Relaxed surfaces of Sr7Sn10As12 (P2/m)

Miller indices refer to the conventional cell with roughly a = 7.3 Å, b = 4.2 Å, c = 25.9 Å, beta = 95.0°. A slab's termination, or an adsorbate's site, needn't be the most stable one. Unless it was free, the lattice is the bulk crystal's, which may come from another functional.

A (001) slab (12 As, 10 Sn and 7 Sr atoms), relaxed in PBEsol with the first 17 atoms held:
29
Lattice="4.2353 0 0 0 7.3037 0 0 0 39.0726" pbc="T T F"
As 2.118 1.277 12.966
As 0 4.674 13.015
Sn 0 7.129 13.758
Sr 2.118 3.652 15.142
Sn 0 0.175 16.527
As 0 2.63 17.269
As 2.118 6.026 17.319
Sr 2.118 1.359 19.195
Sr 0 4.922 19.332
As 0 0.1 21.194
As 2.118 3.733 21.254
Sn 0 2.507 22.584
Sn 2.118 6.198 22.556
Sn 2.118 1.317 24.783
Sn 0 4.97 24.769
As 0 0.099 26.131
As 2.118 3.756 26.129
Sn 2.118 1.083 7.696
Sn 0 4.814 7.654
As 2.118 3.566 9.017
As 0 7.201 9.12
Sr 0 2.385 10.932
Sr 2.118 5.938 11.074
Sr 0 2.54 28.074
Sr 2.118 6.19 28.076
As 2.118 1.325 30.008
As 0 4.976 30.01
Sn 0 0.11 31.404
Sn 2.118 3.76 31.405

A (11-3) slab (48 As, 40 Sn and 28 Sr atoms), relaxed in PBEsol:
116
Lattice="8.4428 0 0 0.1443 27.6791 0 0 0 29.6092" pbc="T T F"
Sn 4.279 18.762 8.057
Sn 8.493 18.771 8.056
As 2.168 20.504 8.333
As 6.382 20.511 8.339
Sr 4.265 22.714 8.708
Sr 8.503 22.74 8.658
As 6.271 24.987 8.857
As 2.27 25.016 9.009
Sn 4.27 9.734 9.133
Sn 8.489 9.748 9.105
As 2.161 11.482 9.42
As 6.376 11.483 9.419
Sn 8.459 26.114 9.419
Sr 4.314 27.406 9.605
Sr 4.27 13.72 9.806
Sr 8.493 13.717 9.809
As 2.309 2.308 10.032
Sn 0.082 1.114 10.11
As 6.232 2.398 10.087
As 2.161 15.944 10.107
As 6.385 15.943 10.107
Sr 0.108 4.615 10.63
Sr 4.205 4.762 10.602
Sn 4.273 17.535 10.779
Sn 8.495 17.536 10.777
As 2.136 6.91 11.111
As 6.376 6.871 11.066
Sn 2.157 20.279 11.069
Sn 6.393 20.273 11.071
As 4.28 21.984 11.691
As 8.494 22.009 11.686
Sn 4.273 8.436 11.84
Sn 8.456 8.464 11.81
Sr 2.174 24.279 12.032
Sr 6.362 24.333 11.951
Sn 2.157 11.146 12.139
Sn 6.377 11.151 12.136
As 8.573 26.751 12.342
As 4.194 26.507 12.538
Sn 6.341 2.654 12.745
As 4.268 12.855 12.769
As 8.49 12.854 12.77
Sr 2.187 1.323 13.108
Sr 2.161 15.128 13.101
Sr 6.384 15.13 13.101
Sn 6.308 27.657 13.412
As 4.097 3.832 13.524
As 4.275 17.409 13.51
As 8.502 17.41 13.51
As 0.095 3.702 13.561
Sr 2.055 6.024 14.088
Sr 6.411 6.004 14.074
Sn 2.17 19.128 14.119
Sn 6.391 19.115 14.118
Sn 4.312 21.626 14.415
Sn 8.491 21.615 14.417
As 4.24 8.238 14.593
As 8.478 8.307 14.561
As 2.178 23.294 15.048
As 6.416 23.363 15.016
Sn 2.165 9.985 15.193
Sn 6.344 9.975 15.194
Sn 4.265 12.485 15.491
Sn 8.486 12.472 15.49
Sr 0.159 25.577 15.521
Sr 4.245 25.597 15.535
As 1.974 0.22 16.048
As 6.415 0.09 16.085
As 2.154 14.191 16.099
As 6.381 14.192 16.099
Sn 4.348 3.943 16.197
Sr 8.325 2.599 16.501
Sr 4.272 16.471 16.508
Sr 8.495 16.473 16.508
As 2.167 18.747 16.839
As 6.388 18.746 16.84
Sn 4.171 1.268 16.864
As 6.463 5.094 17.072
As 2.083 4.85 17.267
Sn 4.279 20.45 17.473
Sn 8.499 20.454 17.471
Sr 0.039 7.322 17.577
Sr 4.295 7.268 17.658
Sn 2.2 23.137 17.799
Sn 6.383 23.165 17.769
As 2.163 9.592 17.923
As 6.376 9.616 17.918
Sn 4.263 11.327 18.538
Sn 8.499 11.322 18.54
As 4.28 24.73 18.543
As 8.521 24.691 18.498
Sn 2.162 14.065 18.832
Sn 6.383 14.065 18.831
Sr 6.451 26.839 19.007
Sr 2.106 26.985 18.979
As 4.28 1.523 19.522
Sn 1.987 2.808 19.499
As 4.272 15.658 19.503
As 8.495 15.657 19.502
As 8.203 1.613 19.577
Sr 2.164 17.884 19.801
Sr 6.386 17.88 19.803
Sr 6.342 4.195 20.004
Sn 2.198 5.487 20.19
As 4.28 20.117 20.19
As 8.495 20.119 20.189
Sn 2.167 21.852 20.504
Sn 6.386 21.867 20.476
As 8.386 6.584 20.6
As 4.385 6.614 20.752
Sr 6.391 8.887 20.901
Sr 2.153 8.86 20.951
As 4.274 11.09 21.271
As 8.488 11.097 21.276
Sn 2.164 12.829 21.553
Sn 6.377 12.838 21.552

A (101) slab (24 As, 20 Sn and 14 Sr atoms), relaxed in PBEsol with the first 23 atoms held:
58
Lattice="4.2353 0 0 0 27.5573 0 0 0 29.5079" pbc="T T F"
Sr 0 22.802 12.241
Sn 0 1.239 12.385
As 2.118 11.536 12.557
As 2.118 25.074 12.581
Sr 0 13.779 13.027
As 2.118 2.484 13.473
As 2.118 16.021 13.498
Sn 0 26.319 13.67
Sr 0 4.755 13.814
Sn 0 17.717 14.167
As 2.118 6.969 14.264
Sn 2.118 20.218 14.553
Sn 0 8.642 14.955
As 0 21.913 15.214
Sn 2.118 11.116 15.311
Sr 2.118 24.224 15.704
As 0 12.802 15.988
As 0 26.471 16.231
Sr 2.118 1.263 16.454
Sr 2.118 15.041 16.454
As 0 3.612 16.677
As 0 17.281 16.92
Sr 2.118 5.859 17.204
Sn 2.118 17.726 8.119
As 0 19.444 8.475
Sn 2.118 8.538 8.877
Sr 2.118 21.794 8.864
As 0 10.277 9.193
As 0 23.93 9.367
Sr 2.118 12.503 9.641
Sr 2.118 26.184 9.705
As 0 1.079 9.815
As 0 14.698 10.051
Sr 2.118 3.289 10.339
As 0 5.573 10.815
Sn 2.118 16.268 10.761
Sn 0 18.937 11.148
Sn 2.118 7.13 11.522
As 2.118 20.583 11.833
Sn 0 9.848 11.897
As 0 8.179 17.646
Sn 2.118 18.962 17.589
Sn 0 21.635 17.924
Sn 2.118 9.858 18.317
Sn 0 12.558 18.709
As 2.118 23.159 18.686
Sr 0 25.382 19.056
Sn 0 3.669 19.299
As 2.118 14.117 19.434
As 2.118 0.046 19.485
Sr 0 16.326 19.837
As 2.118 5.072 20.238
As 2.118 18.539 20.298
Sr 0 7.277 20.572
Sn 0 20.282 20.595
Sn 0 1.141 20.762
As 2.118 9.476 21.035
Sn 0 11.203 21.373

A (103) slab (24 As, 20 Sn and 14 Sr atoms), relaxed in PBEsol with the first 21 atoms held:
58
Lattice="4.2353 0 0 0 35.3718 0 0 0 26.0029" pbc="T T F"
Sn 2.118 14.246 11.399
As 0 16.065 11.351
Sn 0 26.297 11.416
Sr 0 30.093 11.37
As 2.118 27.867 11.937
Sn 0 11.791 12.012
As 2.118 9.968 12.053
Sr 0 7.718 12.488
As 2.118 5.469 12.923
Sn 0 3.646 12.964
As 2.118 22.942 13.039
Sn 2.118 1.191 13.576
Sr 0 20.716 13.605
Sn 0 24.511 13.56
As 0 34.744 13.624
As 2.118 18.5 14.048
Sn 0 16.691 14.06
Sr 2.118 32.424 14.068
As 0 30.149 14.453
As 0 12.455 14.719
Sn 2.118 14.272 14.69
As 2.118 17.924 7.812
Sn 0 19.678 7.885
Sr 0 15.822 8.248
Sn 2.118 31.364 8.21
As 0 29.637 8.358
As 2.118 13.561 8.732
Sr 2.118 27.414 8.717
Sn 0 11.838 9.045
As 0 25.156 9.101
Sn 2.118 9.133 9.348
As 0 7.391 9.415
Sr 2.118 5.256 9.83
Sr 2.118 22.913 9.914
As 0 2.995 10.313
As 0 20.647 10.418
Sn 2.118 1.256 10.565
Sr 2.118 18.476 10.824
As 2.118 32.304 10.919
Sn 0 34.071 10.912
Sr 2.118 27.895 15.044
Sr 2.118 10.176 15.2
Sn 2.118 6.184 15.624
As 0 7.974 15.589
As 0 25.63 15.888
Sn 0 3.605 15.974
As 2.118 1.876 16.229
Sr 2.118 23.402 16.252
Sn 2.118 19.408 16.729
As 0 21.121 16.659
Sr 0 34.969 16.712
Sn 0 16.68 17.026
Sn 0 31.098 16.989
As 2.118 32.846 17.112
As 2.118 14.944 17.353
Sr 0 12.665 17.832
As 2.118 10.551 18.229
Sn 0 8.792 18.336

A (203) slab (48 As, 40 Sn and 28 Sr atoms), relaxed in PBEsol with the first 41 atoms held:
116
Lattice="4.2353 0 0 0 58.0461 0 0 0 28.3524" pbc="T T F"
Sr 2.118 25.706 11.847
As 0 23.347 11.903
Sr 2.118 30.358 12.049
As 2.118 57.248 11.997
Sr 0 1.498 12.067
As 2.118 3.749 12.253
As 0 32.711 12.263
Sn 0 53.575 12.631
Sn 0 5.492 12.741
Sn 2.118 34.472 12.719
Sn 2.118 7.991 12.803
Sn 0 37.001 12.808
As 0 9.745 13.276
As 2.118 38.765 13.272
Sr 2.118 12.024 13.474
Sr 0 41.047 13.474
As 0 14.302 13.672
As 2.118 43.329 13.676
Sn 2.118 16.057 14.145
Sn 0 45.092 14.14
Sn 0 18.556 14.207
Sn 2.118 47.621 14.229
Sn 0 28.519 14.316
As 2.118 20.298 14.695
As 0 49.383 14.685
Sr 0 22.55 14.881
Sr 2.118 51.735 14.899
As 0 0.701 15.045
As 2.118 24.846 14.951
Sr 2.118 56.388 15.101
As 0 54.028 15.156
Sr 2.118 2.994 15.303
As 2.118 29.884 15.25
Sr 0 32.179 15.32
As 0 5.346 15.517
As 2.118 34.431 15.506
Sn 0 26.211 15.885
Sn 2.118 7.108 15.973
Sn 0 36.173 15.994
Sn 0 9.637 16.061
Sn 2.118 38.672 16.056
Sn 0 25.334 7.529
Sn 0 15.266 8.122
Sn 2.118 44.375 8.119
As 2.118 17.016 8.274
As 0 46.122 8.279
Sr 2.118 48.505 8.349
Sr 0 19.267 8.471
As 2.118 21.492 8.539
As 0 55.42 8.511
As 0 50.691 8.565
As 2.118 26.562 8.688
Sr 2.118 52.954 8.712
Sr 2.118 57.675 8.786
Sr 0 28.808 8.853
As 0 1.942 9.013
As 2.118 31.062 8.993
Sn 0 23.007 9.297
Sn 2.118 3.609 9.408
Sn 0 32.698 9.457
Sn 0 6.321 9.882
Sn 2.118 35.374 9.876
As 2.118 8.089 10.055
As 0 37.137 10.066
Sr 0 10.389 10.234
Sr 2.118 39.435 10.232
As 2.118 12.581 10.41
As 0 41.614 10.412
Sn 0 14.237 10.938
Sn 2.118 43.272 10.932
Sn 2.118 16.973 11.021
Sn 0 45.967 10.997
Sn 0 55.865 11.039
As 0 18.717 11.481
As 2.118 47.684 11.473
Sr 0 49.958 11.539
Sr 2.118 21.111 11.639
As 2.118 52.214 11.729
As 0 28.06 11.786
As 2.118 11.325 16.585
As 0 40.356 16.572
Sr 0 13.639 16.763
Sr 2.118 42.662 16.755
As 2.118 15.93 16.884
As 0 44.939 16.886
Sn 0 17.694 17.365
Sn 2.118 20.459 17.434
Sn 2.118 46.695 17.371
Sn 0 49.42 17.405
Sn 0 1.034 17.649
As 0 22.085 17.955
As 2.118 51.019 17.992
Sr 0 53.279 18.09
Sr 2.118 24.413 18.157
Sr 2.118 29.115 18.231
As 0 31.392 18.308
As 2.118 55.539 18.253
As 2.118 2.57 18.397
As 0 26.666 18.42
Sr 0 4.742 18.543
Sr 2.118 33.509 18.618
As 2.118 7.025 18.726
As 0 35.957 18.715
Sn 0 8.774 18.904
Sn 2.118 37.703 18.883
Sn 2.118 11.446 19.429
Sn 0 40.426 19.398
Sn 0 56.759 19.424
As 0 13.138 19.796
As 2.118 42.116 19.787
Sr 2.118 15.357 19.92
Sr 0 44.347 19.922
As 0 17.606 20.1
As 2.118 46.594 20.109
Sn 2.118 19.369 20.214
Sn 0 48.362 20.199

A (203) slab (48 As, 40 Sn and 28 Sr atoms), relaxed in PBEsol with the first 55 atoms held:
116
Lattice="4.2353 0 0 0 58.0461 0 0 0 30.1796" pbc="T T F"
Sr 2.118 2.994 12.027
As 2.118 29.884 11.975
Sr 0 32.179 12.045
As 0 5.346 12.241
As 2.118 34.431 12.231
Sn 0 26.211 12.61
Sn 2.118 7.108 12.697
Sn 0 36.173 12.719
Sn 0 9.637 12.786
Sn 2.118 38.672 12.781
As 2.118 11.4 13.25
As 0 40.427 13.254
Sr 0 13.682 13.452
Sr 2.118 42.705 13.452
As 2.118 15.965 13.654
As 0 44.984 13.65
Sn 0 17.728 14.118
Sn 2.118 46.739 14.124
Sn 2.118 20.257 14.207
Sn 0 49.237 14.185
Sn 0 1.154 14.295
As 0 22.018 14.663
As 2.118 50.98 14.673
Sr 2.118 24.371 14.877
Sr 0 53.232 14.859
As 2.118 55.527 14.929
As 0 31.382 15.023
As 0 26.664 15.135
Sr 2.118 29.023 15.079
As 2.118 2.519 15.229
Sr 0 4.815 15.299
Sr 2.118 33.675 15.281
As 2.118 7.066 15.484
As 0 36.028 15.495
Sn 0 56.892 15.863
Sn 0 8.809 15.973
Sn 2.118 11.308 16.034
Sn 2.118 37.789 15.951
Sn 0 40.318 16.039
As 0 13.062 16.507
As 2.118 42.082 16.503
Sr 2.118 15.341 16.706
Sr 0 44.364 16.706
As 0 17.619 16.904
As 2.118 46.646 16.908
Sn 2.118 19.374 17.377
Sn 0 21.873 17.439
Sn 0 48.409 17.372
Sn 0 31.836 17.548
Sn 2.118 50.938 17.461
As 2.118 23.615 17.927
As 0 52.7 17.917
Sr 0 25.867 18.113
Sr 2.118 55.052 18.13
As 2.118 28.163 18.183
Sn 2.118 17.027 8.115
As 0 18.778 8.257
Sr 2.118 21.15 8.339
As 0 28.06 8.489
As 0 23.335 8.556
Sr 2.118 25.596 8.692
Sr 2.118 30.314 8.766
As 0 32.622 8.991
Sn 2.118 34.291 9.382
Sn 2.118 8.044 9.864
Sn 0 36.999 9.866
As 0 9.794 10.045
As 2.118 38.767 10.034
Sr 2.118 12.051 10.236
Sr 0 41.074 10.21
As 0 14.267 10.39
As 2.118 43.242 10.421
Sn 0 44.948 10.822
Sn 2.118 15.907 10.913
Sn 0 18.603 10.972
Sn 0 28.498 11.018
Sn 2.118 47.697 11.285
As 2.118 20.315 11.459
Sr 0 22.589 11.529
As 0 49.441 11.462
Sr 2.118 51.903 11.561
As 2.118 24.851 11.704
As 0 0.719 11.758
As 0 54.021 11.87
Sr 2.118 56.304 11.948
Sr 2.118 1.692 18.418
As 0 4.041 18.359
As 2.118 33.315 18.372
As 0 57.362 18.392
Sr 0 35.494 18.515
Sr 2.118 6.279 18.563
As 0 8.665 18.699
As 2.118 37.755 18.711
Sn 0 39.501 18.9
Sn 2.118 10.408 19.168
Sn 0 13.129 19.232
Sn 0 29.451 19.259
Sn 2.118 42.159 19.344
As 0 43.851 19.744
As 2.118 14.761 19.771
Sr 0 16.988 19.918
Sr 2.118 46.017 19.945
As 2.118 19.236 20.121
As 0 48.301 20.116
Sn 0 20.989 20.284
Sn 2.118 50.065 20.302
Sn 0 52.729 20.73
Sn 0 4.395 20.954
As 2.118 54.366 21.187
Sr 0 56.623 21.327
As 2.118 0.82 21.55
As 2.118 5.914 21.684
Sr 0 8.135 21.716
As 2.118 10.367 21.911
Sn 0 12.121 22.038
Sn 0 2.048 22.709
